Relaxed structures from a DFT study of F on O's site in amorphous In-Ga-Zn oxide (In:Ga:Zn = 3:2:1)

They can include metastable forms and reference structures, such as a clean host or a free molecule. Learned potentials proposed many of the starting structures, and made any amorphous part.

A periodic cell (FGa24In36O101Zn12, charge +1), relaxed in r2SCAN:
174
Lattice="12.9798 0 0 0 12.9798 0 0 0 12.9798" pbc="T T T"
O 2.36 3.325 0.03
Ga 0.18 7.487 0.003
O 1.831 6.707 0.128
O 3.658 11.224 0.142
O 4.499 4.993 0.274
Ga 10.041 1.142 0.4
In 8.202 7.614 0.526
In 8.063 3.333 0.577
O 0.467 9.207 0.575
O 8.204 1.157 0.705
In 4.577 2.96 0.747
In 10.912 5.059 0.719
O 4.265 8.575 0.842
O 11.24 12.863 0.983
Zn 4.065 0.02 1.08
Ga 0.953 3.782 1.137
O 8.874 5.421 1.088
O 10.19 2.881 1.15
O 11.986 6.841 1.234
In 9.942 10.898 1.268
Ga 5.703 5.817 1.496
In 0.299 0.424 1.559
Zn 2.844 7.484 1.597
Ga 4.617 10.175 1.65
O 9.359 8.739 1.854
O 0.819 11.419 1.869
O 0.123 2.394 2.036
O 6.685 4.146 2.043
O 2.455 0.459 2.14
O 5.451 1.513 2.105
O 5.358 11.864 2.085
In 7.095 0.181 2.239
O 1.518 4.906 2.531
O 8.424 11.6 2.535
O 4.249 6.329 2.609
O 6.923 6.832 2.612
In 0.027 9.485 2.638
O 3.913 3.453 2.735
O 11.44 4.771 2.893
O 11.178 10.531 2.87
O 1.509 7.878 2.978
O 3.186 10.387 2.951
In 11.344 2.733 3.12
In 0.011 6.286 3.05
In 8.165 5.213 3.243
O 5.8 9.548 3.154
Ga 3.191 4.999 3.363
Ga 10.039 8.16 3.51
Ga 1.823 11.844 3.475
In 3.373 1.639 3.571
Zn 6.147 2.835 3.556
O 10.459 0.901 3.717
O 0.215 0.11 3.915
O 11.87 8.014 3.863
In 7.628 10.275 3.917
In 5.58 7.64 3.978
O 7.505 1.294 4.122
O 9.481 6.486 4.233
In 4.655 11.315 4.196
In 11.391 12.013 4.248
O 9.332 3.571 4.447
O 0.871 10.456 4.385
In 2.416 9.031 4.642
O 3.084 12.73 4.638
Ga 9.169 1.693 4.753
O 6.669 4.387 4.85
Zn 10.889 5.199 4.825
O 9.104 9.164 4.771
O 3.807 7.525 4.915
O 6.509 11.764 4.898
O 4.925 1.913 4.985
O 1.976 2.317 5.107
O 3.188 4.815 5.212
O 12.872 5.646 5.178
Ga 0.443 1.307 5.298
O 12.217 2.719 5.27
Zn 12.6 7.586 5.722
O 6.482 8.37 5.743
O 3.872 10.213 5.782
In 6.358 0.543 5.969
In 1.192 4.168 6
Zn 8.382 7.879 6.112
In 5.045 3.704 6.188
O 1.41 8.021 6.242
O 11.06 11.58 6.216
In 8.26 4.209 6.338
Zn 3.068 1.107 6.377
O 9.713 1.538 6.535
In 3.382 6.559 6.643
O 10.437 4.754 6.753
O 11.005 7.777 6.819
O 0.846 0.534 6.947
O 6.832 2.358 6.882
O 7.988 6.181 6.971
O 4.503 12.974 7.225
In 11.333 2.908 7.295
Ga 4.14 11.165 7.302
O 7.76 12.428 7.338
Ga 5.655 8.642 7.351
O 3.737 2.688 7.474
O 5.124 5.366 7.521
O 2.034 5.37 7.644
Zn 1.458 9.294 7.627
In 10.641 9.75 7.598
O 8.554 9.394 7.66
Ga 9.424 0.124 7.773
O 0.422 3.177 7.817
Ga 10.784 6.26 7.849
In 12.368 12.2 7.79
O 3.959 8.141 7.89
O 5.729 10.413 7.938
O 12.723 10.153 8.163
Ga 7.497 10.859 8.233
Ga 6.71 5.959 8.331
O 2.645 10.72 8.268
O 8.03 3.926 8.469
O 11.567 1.153 8.596
Ga 7.294 2.245 8.686
O 10.294 11.716 8.698
O 6.53 7.786 8.76
Zn 4.275 1.1 8.942
Ga 0.667 1.645 8.894
In 2.888 3.923 8.953
O 12.114 5.868 9.033
Zn 0.94 6.366 8.979
O 8.776 1.213 9.187
O 9.599 6.642 9.238
O 1.458 8.171 9.329
O 10.748 3.512 9.482
O 0.663 12.727 9.51
O 2.484 1.861 9.559
O 5.937 1.649 9.708
In 8.321 8.354 9.678
O 10.635 9.035 9.733
Ga 2.158 11.673 9.749
In 3.442 8.466 9.896
Ga 10.303 1.814 9.983
O 7.899 10.465 10.048
In 9.08 4.772 10.125
O 7.151 5.65 10.159
In 12.823 9.445 10.247
O 1.42 4.941 10.335
O 3.702 12.482 10.276
O 4.032 4.179 10.633
Zn 10.098 10.851 10.604
O 0.151 2.151 10.726
In 12.41 4.298 10.713
Ga 10.685 7.24 10.814
O 1.743 10.326 10.946
O 4.764 9.636 10.976
O 4.23 7.013 11.212
In 12.407 0.062 11.319
O 12.403 7.684 11.331
O 11.935 11.054 11.29
F 8.865 3.165 11.501
In 5.721 5.057 11.45
O 10.635 5.428 11.508
Ga 4.579 11.403 11.486
O 10.575 1.004 11.572
Zn 5.998 1.253 11.591
In 2.249 1.723 11.643
O 9.087 7.839 11.611
In 2.775 5.347 11.919
Ga 7.439 10.801 11.87
O 6.209 12.194 11.867
Ga 5.282 8.243 12.291
O 6.33 3.116 12.369
O 9.174 11.137 12.366
O 1.131 0.083 12.534
O 4.152 1.254 12.502
O 6.825 9.301 12.762
O 12.716 4.361 12.872
O 6.395 6.678 12.899
In 1.577 10.861 12.966

A periodic cell (FGa24In36O101Zn12, charge +1), relaxed in HSE06:
174
Lattice="12.9798 0 0 0 12.9798 0 0 0 12.9798" pbc="T T T"
O 2.349 3.332 0.015
Ga 0.182 7.5 0.004
O 1.833 6.719 0.104
O 3.644 11.227 0.147
O 4.506 4.986 0.28
Ga 10.041 1.153 0.398
In 8.222 7.609 0.48
In 8.061 3.335 0.586
O 0.473 9.214 0.59
O 8.206 1.167 0.716
In 10.91 5.047 0.72
In 4.578 2.961 0.752
O 4.273 8.586 0.853
O 11.223 12.873 0.997
Zn 4.053 0.02 1.082
Ga 0.944 3.774 1.131
O 8.879 5.419 1.089
O 10.18 2.881 1.161
O 12.005 6.81 1.221
In 9.929 10.907 1.271
Ga 5.701 5.814 1.516
In 0.285 0.418 1.552
Zn 2.838 7.482 1.593
Ga 4.598 10.184 1.665
O 9.364 8.72 1.821
O 0.818 11.43 1.863
O 0.122 2.38 2.026
O 2.447 0.464 2.143
O 5.45 1.517 2.114
O 6.701 4.142 2.057
O 5.355 11.866 2.088
In 7.087 0.189 2.231
O 1.512 4.908 2.514
O 8.394 11.595 2.511
O 4.231 6.322 2.609
In 0.019 9.49 2.639
O 3.898 3.446 2.729
O 6.892 6.808 2.663
O 11.457 4.748 2.888
O 11.179 10.554 2.856
In 0.009 6.283 3.041
O 1.496 7.881 2.978
O 3.184 10.396 2.96
In 11.36 2.717 3.119
In 8.16 5.215 3.242
O 5.788 9.552 3.17
Ga 3.179 4.991 3.359
Ga 10.019 8.138 3.484
Ga 1.823 11.853 3.471
In 3.366 1.642 3.561
Zn 6.157 2.823 3.568
O 10.474 0.901 3.738
O 11.854 8.012 3.835
O 0.223 0.112 3.931
In 7.611 10.292 3.897
In 5.56 7.652 3.992
O 7.512 1.278 4.127
O 9.495 6.461 4.204
In 4.645 11.317 4.204
In 11.416 12.009 4.252
O 0.872 10.456 4.362
O 9.324 3.567 4.47
In 2.403 9.033 4.647
O 3.094 12.739 4.62
O 9.051 9.137 4.721
Ga 9.174 1.691 4.757
Zn 10.901 5.18 4.817
O 6.676 4.356 4.867
O 3.789 7.531 4.918
O 6.495 11.76 4.902
O 4.905 1.906 5.006
O 1.983 2.316 5.121
O 3.179 4.817 5.208
O 12.888 5.645 5.164
Ga 0.454 1.308 5.317
O 12.223 2.714 5.266
Zn 12.599 7.59 5.697
O 6.449 8.335 5.768
O 3.846 10.231 5.78
In 6.369 0.535 5.971
In 1.2 4.177 6.005
Zn 8.356 7.893 6.114
In 5.073 3.707 6.202
O 1.399 8.049 6.244
O 11.112 11.517 6.198
Zn 3.174 1.163 6.332
In 8.277 4.218 6.336
O 9.721 1.523 6.536
In 3.399 6.552 6.64
O 10.464 4.752 6.76
O 11.023 7.78 6.825
O 6.828 2.339 6.889
O 0.786 0.547 6.973
O 8 6.175 6.965
O 4.514 12.966 7.231
In 11.34 2.897 7.283
Ga 4.139 11.16 7.305
O 7.757 12.43 7.345
Ga 5.664 8.626 7.384
O 3.765 2.716 7.493
O 5.15 5.385 7.494
O 8.569 9.405 7.643
In 10.656 9.748 7.593
O 2.052 5.375 7.651
Zn 1.451 9.294 7.655
Ga 9.407 0.143 7.793
O 0.419 3.184 7.801
Ga 10.798 6.261 7.848
In 12.344 12.2 7.797
O 3.975 8.111 7.91
O 5.733 10.405 7.93
O 12.722 10.163 8.195
Ga 7.5 10.854 8.221
Ga 6.728 5.959 8.33
O 2.656 10.716 8.283
O 8.058 3.912 8.447
O 11.55 1.16 8.598
Ga 7.294 2.25 8.687
O 10.289 11.725 8.671
O 6.571 7.781 8.774
Ga 0.675 1.64 8.866
Zn 4.28 1.094 8.952
In 2.886 3.925 8.964
Zn 0.948 6.366 8.995
O 12.106 5.914 9.071
O 8.775 1.226 9.202
O 9.597 6.63 9.226
O 1.473 8.175 9.358
O 10.757 3.518 9.489
O 0.664 12.734 9.502
O 2.487 1.873 9.562
O 5.941 1.66 9.713
In 8.364 8.37 9.662
O 10.621 9.037 9.715
Ga 2.149 11.673 9.749
In 3.454 8.435 9.902
Ga 10.313 1.823 9.982
O 7.906 10.467 10.034
In 9.088 4.769 10.112
O 7.141 5.588 10.147
O 1.417 4.934 10.346
In 12.813 9.466 10.259
O 3.688 12.48 10.286
O 4.034 4.223 10.622
Zn 10.089 10.857 10.596
O 0.157 2.151 10.701
In 12.412 4.289 10.72
Ga 10.704 7.215 10.79
O 4.728 9.631 10.988
O 1.702 10.361 10.963
O 4.246 7.014 11.229
In 12.415 0.077 11.295
O 12.386 7.728 11.347
O 11.918 11.084 11.263
F 8.857 3.19 11.511
In 5.723 5.058 11.466
O 10.642 5.421 11.504
Ga 4.563 11.397 11.489
O 10.593 1.025 11.574
Zn 5.986 1.258 11.593
In 2.236 1.729 11.64
O 9.1 7.815 11.581
In 2.778 5.342 11.926
Ga 7.436 10.796 11.854
O 6.197 12.176 11.859
Ga 5.281 8.244 12.303
O 6.327 3.121 12.389
O 9.164 11.121 12.371
O 1.112 0.103 12.534
O 4.138 1.269 12.51
O 6.84 9.277 12.717
O 12.695 4.328 12.87
O 6.402 6.672 12.926
In 1.569 10.871 12.973

A periodic cell (FGa24In36O101Zn12, charge -1), relaxed in r2SCAN:
174
Lattice="12.9798 0 0 0 12.9798 0 0 0 12.9798" pbc="T T T"
O 6.419 6.711 0.013
O 1.871 6.784 0.095
O 3.618 11.167 0.136
O 2.342 3.282 0.169
O 4.625 4.931 0.232
Ga 10.047 1.078 0.455
In 8.239 7.577 0.534
O 0.398 9.261 0.515
In 8.072 3.28 0.673
In 10.924 5.063 0.714
O 8.214 1.067 0.794
In 4.614 2.92 0.755
O 4.253 8.564 0.851
O 8.893 5.4 1.138
O 11.173 12.792 1.113
Zn 4.006 12.937 1.06
O 10.177 2.839 1.161
Ga 0.874 3.737 1.156
O 12.025 6.834 1.218
In 9.868 10.855 1.332
In 0.256 0.428 1.468
Ga 5.741 5.776 1.513
Zn 2.845 7.494 1.63
Ga 4.624 10.134 1.684
O 9.414 8.672 1.845
O 0.777 11.434 1.837
O 2.419 0.446 2.126
O 0.052 2.359 2.057
O 6.705 4.11 2.084
O 5.334 11.842 2.055
O 5.435 1.467 2.18
In 7.083 0.108 2.335
O 1.495 4.949 2.428
O 4.245 6.309 2.564
In 0.005 9.493 2.599
O 8.362 11.488 2.634
O 3.955 3.469 2.735
O 6.917 6.749 2.744
O 11.514 4.776 2.867
O 1.472 7.927 2.946
O 3.157 10.444 2.937
O 11.146 10.464 2.897
In 11.276 2.724 3.139
In 0.018 6.292 3.082
O 5.77 9.536 3.2
Ga 3.139 4.999 3.27
In 8.201 5.162 3.346
Ga 1.797 11.919 3.427
In 3.413 1.639 3.52
Ga 10.067 8.153 3.532
Zn 6.197 2.794 3.567
O 10.41 0.827 3.802
O 0.195 0.117 3.888
O 11.894 8.002 3.899
In 5.569 7.606 4.046
In 7.558 10.226 4.119
O 7.497 1.294 4.171
O 9.478 3.542 4.22
In 4.636 11.368 4.182
In 11.398 11.982 4.227
O 9.525 6.487 4.306
O 0.822 10.534 4.353
In 2.363 9.159 4.612
O 3.081 12.777 4.616
Ga 9.16 1.753 4.753
O 3.716 7.67 4.766
O 9.144 9.144 4.806
O 1.954 2.394 4.931
O 6.894 4.194 4.894
Zn 10.938 5.134 4.851
O 6.474 11.854 4.895
O 4.913 1.939 5.027
O 3.079 4.959 5.092
Ga 0.463 1.381 5.196
O 12.927 5.593 5.233
O 12.097 2.617 5.272
O 6.567 8.472 5.725
Zn 12.58 7.504 5.777
O 3.886 10.271 5.775
In 5.01 3.843 6.04
In 6.397 0.64 6.05
In 1.398 4.154 6.135
Zn 8.444 7.726 6.058
O 1.39 8.088 6.231
O 11.162 11.433 6.194
Zn 3.129 1.21 6.333
In 3.254 6.738 6.506
O 9.378 1.935 6.591
In 8.309 4.023 6.6
O 5.194 5.858 6.576
O 1.027 0.62 6.841
O 10.449 4.695 6.776
O 10.986 7.701 6.88
O 7.957 6.064 6.98
O 6.626 2.499 7.101
O 4.517 0.047 7.242
O 3.426 3.042 7.166
In 11.335 2.808 7.333
Ga 4.225 11.177 7.304
O 7.821 12.573 7.285
Ga 5.784 8.725 7.383
In 12.59 12.186 7.55
O 8.527 9.304 7.632
In 10.63 9.728 7.573
Zn 1.497 9.301 7.679
O 0.414 3.158 7.775
O 2.177 5.475 7.759
O 4.031 8.239 7.84
Ga 9.469 0.28 7.91
Ga 10.715 6.161 7.907
O 5.881 10.507 7.912
Ga 6.381 5.97 8.006
O 11.292 0.785 8.132
O 12.718 10.174 8.169
O 2.629 10.817 8.167
Ga 7.769 10.967 8.254
Ga 1.015 1.699 8.747
O 9.744 11.508 8.669
O 8.141 3.939 8.807
O 6.507 7.668 8.793
Ga 7.195 2.371 8.877
In 3.333 4.059 8.999
Zn 4.404 0.816 9.062
O 5.395 4.838 9.084
O 12.073 5.965 9.142
Zn 0.965 6.344 9.057
O 8.678 1.239 9.34
O 9.501 6.555 9.258
O 1.514 8.182 9.349
O 0.742 12.805 9.334
O 2.748 1.834 9.413
O 10.97 3.305 9.445
In 8.349 8.345 9.612
O 10.629 8.985 9.724
Ga 2.158 11.661 9.707
O 5.908 1.602 9.86
In 3.546 8.247 9.86
O 7.796 10.348 10.094
In 12.782 9.47 10.249
Ga 9.958 2.096 10.292
O 3.75 12.337 10.279
O 1.47 4.966 10.394
O 0.37 2.156 10.564
In 8.544 5.14 10.6
Zn 10.046 10.868 10.575
In 12.438 4.258 10.665
Ga 10.734 7.133 10.727
O 1.647 10.395 10.92
O 3.861 3.765 10.985
O 4.742 9.493 11.01
In 12.476 0.199 11.102
O 11.889 11.211 11.073
O 4.287 6.85 11.221
In 5.781 4.834 11.254
O 12.39 7.709 11.334
In 2.402 1.913 11.542
O 10.592 5.358 11.5
Ga 4.578 11.259 11.515
O 10.652 1.071 11.634
F 8.944 3.083 11.557
O 9.046 7.659 11.555
Zn 6.039 1.111 11.725
Ga 7.442 10.721 11.901
O 6.189 12.092 11.9
In 2.796 5.287 12.041
Ga 5.305 8.149 12.348
O 6.393 2.926 12.445
O 9.179 11.078 12.388
O 1.102 0.138 12.464
O 4.144 1.195 12.538
O 12.682 4.279 12.833
O 6.824 9.274 12.832
In 1.527 10.923 12.928
Ga 0.198 7.512 12.971

A periodic cell (FGa24In36O101Zn12, charge -1), relaxed in HSE06:
174
Lattice="12.9798 0 0 0 12.9798 0 0 0 12.9798" pbc="T T T"
O 6.419 6.734 0.072
O 1.869 6.791 0.084
O 3.607 11.184 0.144
O 2.33 3.31 0.155
O 4.642 4.928 0.23
Ga 10.047 1.091 0.439
In 8.263 7.578 0.483
O 0.411 9.27 0.536
In 8.071 3.291 0.674
In 10.916 5.066 0.714
O 8.216 1.078 0.788
In 4.62 2.929 0.763
O 4.252 8.588 0.859
O 8.892 5.402 1.129
O 11.166 12.806 1.101
Zn 3.997 12.95 1.071
O 10.165 2.841 1.154
Ga 0.86 3.734 1.156
O 12.035 6.818 1.2
In 9.865 10.864 1.327
In 0.249 0.42 1.476
Ga 5.737 5.775 1.541
Zn 2.839 7.497 1.626
Ga 4.607 10.15 1.703
O 9.411 8.663 1.82
O 0.786 11.442 1.843
O 2.417 0.454 2.146
O 0.047 2.346 2.051
O 6.718 4.099 2.099
O 5.332 11.846 2.07
O 5.433 1.468 2.17
In 7.078 0.12 2.307
O 1.484 4.948 2.422
O 4.218 6.303 2.558
In 0.002 9.502 2.609
O 8.343 11.495 2.599
O 3.936 3.462 2.73
O 11.534 4.765 2.848
O 6.878 6.703 2.818
O 11.152 10.497 2.88
O 1.462 7.931 2.951
O 3.163 10.451 2.958
In 11.276 2.719 3.122
In 0.013 6.295 3.065
O 5.768 9.538 3.208
Ga 3.124 4.993 3.27
In 8.192 5.148 3.365
Ga 1.799 11.923 3.436
In 3.409 1.645 3.532
Ga 10.044 8.126 3.51
Zn 6.213 2.775 3.571
O 10.421 0.827 3.821
O 0.196 0.109 3.905
O 11.876 8.003 3.87
In 5.556 7.623 4.064
In 7.552 10.249 4.076
O 7.505 1.268 4.163
O 9.492 3.531 4.171
In 4.632 11.371 4.199
In 11.401 11.987 4.233
O 9.534 6.462 4.281
O 0.835 10.524 4.344
In 2.362 9.153 4.619
O 3.089 12.782 4.615
Ga 9.158 1.767 4.74
Zn 10.944 5.117 4.836
O 3.712 7.67 4.783
O 9.088 9.117 4.754
O 1.957 2.391 4.947
O 6.927 4.155 4.924
O 6.466 11.836 4.911
O 4.926 1.937 5.019
O 3.058 4.961 5.09
Ga 0.463 1.383 5.202
O 12.929 5.595 5.22
O 12.098 2.617 5.263
Zn 12.586 7.51 5.751
O 6.534 8.445 5.753
O 3.872 10.28 5.782
In 6.404 0.633 6.046
In 5.038 3.817 6.052
In 1.398 4.159 6.132
Zn 8.408 7.743 6.068
O 1.395 8.094 6.239
O 11.203 11.395 6.183
Zn 3.125 1.202 6.338
In 3.254 6.723 6.509
O 9.365 1.972 6.575
In 8.317 4.017 6.637
O 5.174 5.822 6.589
O 1.026 0.609 6.835
O 10.458 4.697 6.78
O 11.007 7.71 6.879
O 7.942 6.049 6.976
O 6.624 2.475 7.115
O 4.521 0.042 7.245
O 3.458 3.035 7.171
In 11.341 2.805 7.315
Ga 4.225 11.177 7.31
O 7.829 12.573 7.276
Ga 5.772 8.724 7.403
In 12.594 12.187 7.545
O 8.548 9.303 7.62
In 10.65 9.726 7.581
O 0.421 3.139 7.75
Zn 1.5 9.29 7.705
O 2.183 5.464 7.773
Ga 9.469 0.277 7.906
Ga 10.721 6.171 7.897
O 4.036 8.205 7.862
O 5.883 10.505 7.912
Ga 6.372 5.978 8.001
O 11.282 0.78 8.061
O 12.728 10.188 8.187
O 2.643 10.809 8.188
Ga 7.78 10.959 8.236
O 9.745 11.505 8.648
Ga 1.022 1.71 8.759
O 8.161 3.913 8.823
O 6.528 7.669 8.789
Ga 7.204 2.354 8.882
In 3.374 4.062 8.982
Zn 4.406 0.81 9.07
O 5.414 4.841 9.093
Zn 0.967 6.34 9.087
O 12.054 6.009 9.168
O 9.493 6.549 9.237
O 8.697 1.236 9.335
O 0.738 12.82 9.33
O 2.754 1.848 9.421
O 11.014 3.28 9.439
O 1.531 8.181 9.377
In 8.369 8.346 9.599
O 10.631 8.986 9.704
Ga 2.148 11.666 9.71
O 5.919 1.588 9.863
In 3.553 8.236 9.874
O 7.812 10.346 10.077
Ga 9.961 2.112 10.286
In 12.769 9.494 10.258
O 3.736 12.337 10.289
O 1.437 4.977 10.433
O 0.387 2.152 10.573
In 8.539 5.158 10.597
Zn 10.036 10.873 10.564
In 12.433 4.251 10.69
Ga 10.764 7.108 10.686
O 1.612 10.428 10.934
O 3.855 3.798 10.97
O 4.712 9.495 11.025
O 11.873 11.235 11.047
In 12.485 0.205 11.113
O 4.301 6.857 11.235
In 5.787 4.837 11.263
O 12.376 7.752 11.347
In 2.404 1.944 11.541
F 8.943 3.086 11.545
O 10.593 5.352 11.488
O 9.064 7.643 11.522
Ga 4.564 11.259 11.522
O 10.664 1.086 11.622
Zn 6.027 1.117 11.73
Ga 7.441 10.722 11.88
O 6.181 12.08 11.897
In 2.8 5.295 12.046
Ga 5.306 8.154 12.366
O 9.172 11.068 12.389
O 1.086 0.139 12.481
O 4.129 1.221 12.546
O 6.394 2.93 12.459
O 12.65 4.248 12.843
O 6.843 9.257 12.782
In 1.526 10.933 12.94
Ga 0.2 7.53 12.97

A periodic cell (Ga24In36O102Zn12), relaxed in r2SCAN:
174
Lattice="12.9798 0 0 0 12.9798 0 0 0 12.9798" pbc="T T T"
O 3.628 11.123 0.14
O 2.307 3.184 0.236
O 4.486 4.88 0.214
O 1.792 6.714 0.189
Ga 10.038 1.091 0.508
In 8.047 3.24 0.545
In 8.149 7.537 0.549
O 0.425 9.276 0.543
In 10.96 5.057 0.71
O 8.18 1.062 0.753
In 4.544 2.873 0.757
O 4.309 8.506 0.894
O 8.937 5.442 1.063
O 11.16 12.775 1.113
Zn 3.999 12.897 1.075
Ga 0.875 3.673 1.24
O 12.03 6.834 1.203
O 10.159 2.812 1.28
In 9.857 10.838 1.344
Ga 5.697 5.73 1.389
In 0.24 0.423 1.499
Zn 2.849 7.48 1.628
Ga 4.64 10.115 1.691
O 9.387 8.665 1.814
O 6.71 4.115 1.936
O 0.785 11.442 1.859
O 2.431 0.438 2.15
O 5.348 11.834 2.063
O 5.446 1.47 2.175
O 0.066 2.324 2.182
In 7.085 0.116 2.332
O 1.494 4.893 2.505
O 4.275 6.269 2.546
O 6.915 6.802 2.511
In 0.028 9.49 2.617
O 8.38 11.516 2.667
O 3.987 3.448 2.778
O 11.477 4.794 2.885
O 3.183 10.433 2.946
O 11.146 10.435 2.901
O 1.494 7.911 2.961
In 0.032 6.298 3.052
In 11.261 2.737 3.182
In 8.198 5.192 3.159
O 5.802 9.544 3.209
Ga 3.164 4.988 3.293
Zn 6.163 2.83 3.501
Ga 10.059 8.186 3.502
Ga 1.809 11.903 3.454
In 3.413 1.625 3.562
O 10.431 0.816 3.813
O 0.198 0.085 3.933
O 11.879 7.984 3.87
In 5.598 7.588 3.952
O 7.471 1.307 4.203
In 7.575 10.245 4.154
In 4.663 11.372 4.195
In 11.398 11.954 4.229
O 9.379 3.547 4.272
O 9.435 6.495 4.279
O 0.851 10.5 4.363
In 2.413 9.124 4.615
O 3.093 12.773 4.642
O 6.758 4.321 4.686
Ga 9.159 1.685 4.755
Zn 10.928 5.197 4.808
O 3.768 7.614 4.767
O 9.155 9.146 4.807
O 1.958 2.379 4.988
O 6.491 11.852 4.962
O 4.948 1.944 5.081
O 3.091 4.925 5.119
Ga 0.446 1.377 5.211
O 12.895 5.633 5.212
O 12.108 2.651 5.291
O 6.609 8.357 5.691
Zn 12.585 7.559 5.753
O 3.907 10.256 5.763
In 4.96 3.869 6.025
Zn 8.455 7.606 5.989
In 6.391 0.682 6.098
In 1.295 4.182 6.079
In 8.285 4.074 6.205
O 1.4 8.091 6.225
O 11.108 11.431 6.193
Zn 3.122 1.2 6.37
In 3.323 6.704 6.532
O 9.361 1.934 6.582
O 10.433 4.679 6.707
O 5.249 5.793 6.699
O 10.887 7.726 6.746
O 0.952 0.621 6.875
O 7.977 5.932 7.05
O 4.539 0.025 7.237
O 6.75 2.834 7.171
O 3.502 2.974 7.244
Ga 4.26 11.136 7.306
In 11.298 2.83 7.37
Ga 5.868 8.639 7.372
O 7.711 12.704 7.449
In 10.576 9.738 7.515
O 8.503 9.341 7.644
Zn 1.504 9.35 7.637
In 12.481 12.207 7.583
O 2.091 5.469 7.679
O 0.388 3.182 7.797
Ga 10.646 6.18 7.759
O 4.081 8.247 7.801
O 5.91 10.444 7.896
Ga 9.373 0.437 8.022
O 12.662 10.172 8.136
O 2.623 10.865 8.135
O 11.24 0.841 8.196
Ga 6.392 5.819 8.204
Ga 7.745 10.996 8.291
Ga 0.942 1.654 8.713
O 9.663 11.609 8.7
O 6.554 7.597 8.807
Zn 4.364 0.852 9.02
Ga 7.11 2.673 8.998
In 3.118 4.04 8.995
O 12.068 6.195 8.969
Zn 0.979 6.436 8.981
O 4.915 5.189 9.241
O 9.545 6.54 9.191
O 8.657 1.657 9.314
O 1.564 8.248 9.298
O 0.668 12.779 9.35
O 2.656 1.74 9.408
O 10.887 3.468 9.474
O 7.328 4.483 9.601
In 8.37 8.316 9.613
O 10.604 8.96 9.721
Ga 2.166 11.718 9.678
O 5.839 1.694 9.817
In 3.593 8.179 9.807
O 7.814 10.314 10.129
In 12.825 9.602 10.219
O 1.391 5.039 10.347
O 3.777 12.336 10.263
Ga 11.08 7.144 10.37
O 0.308 2.154 10.548
Ga 9.86 2.355 10.511
Zn 9.978 10.9 10.576
In 12.476 4.2 10.706
In 8.909 5.317 10.801
O 1.65 10.483 10.926
O 3.622 3.65 10.997
O 4.752 9.455 10.993
In 12.391 0.232 11.11
O 11.813 11.247 11.057
In 5.514 4.711 11.199
O 4.111 6.866 11.315
O 12.537 7.842 11.272
O 10.938 5.585 11.478
O 8.763 7.327 11.487
Ga 4.559 11.219 11.494
In 2.354 1.852 11.555
Zn 5.949 1.091 11.656
O 10.573 1.12 11.661
O 9.022 3.479 11.699
Ga 7.401 10.666 11.927
O 6.173 12.059 11.885
In 2.662 5.26 12.06
O 6.28 2.983 12.335
Ga 5.26 8.088 12.318
O 9.141 11.005 12.412
O 1.042 0.156 12.473
O 4.124 1.141 12.542
O 6.39 6.517 12.758
O 6.794 9.187 12.846
O 12.676 4.147 12.894
In 1.527 10.949 12.942
Ga 0.179 7.553 12.957
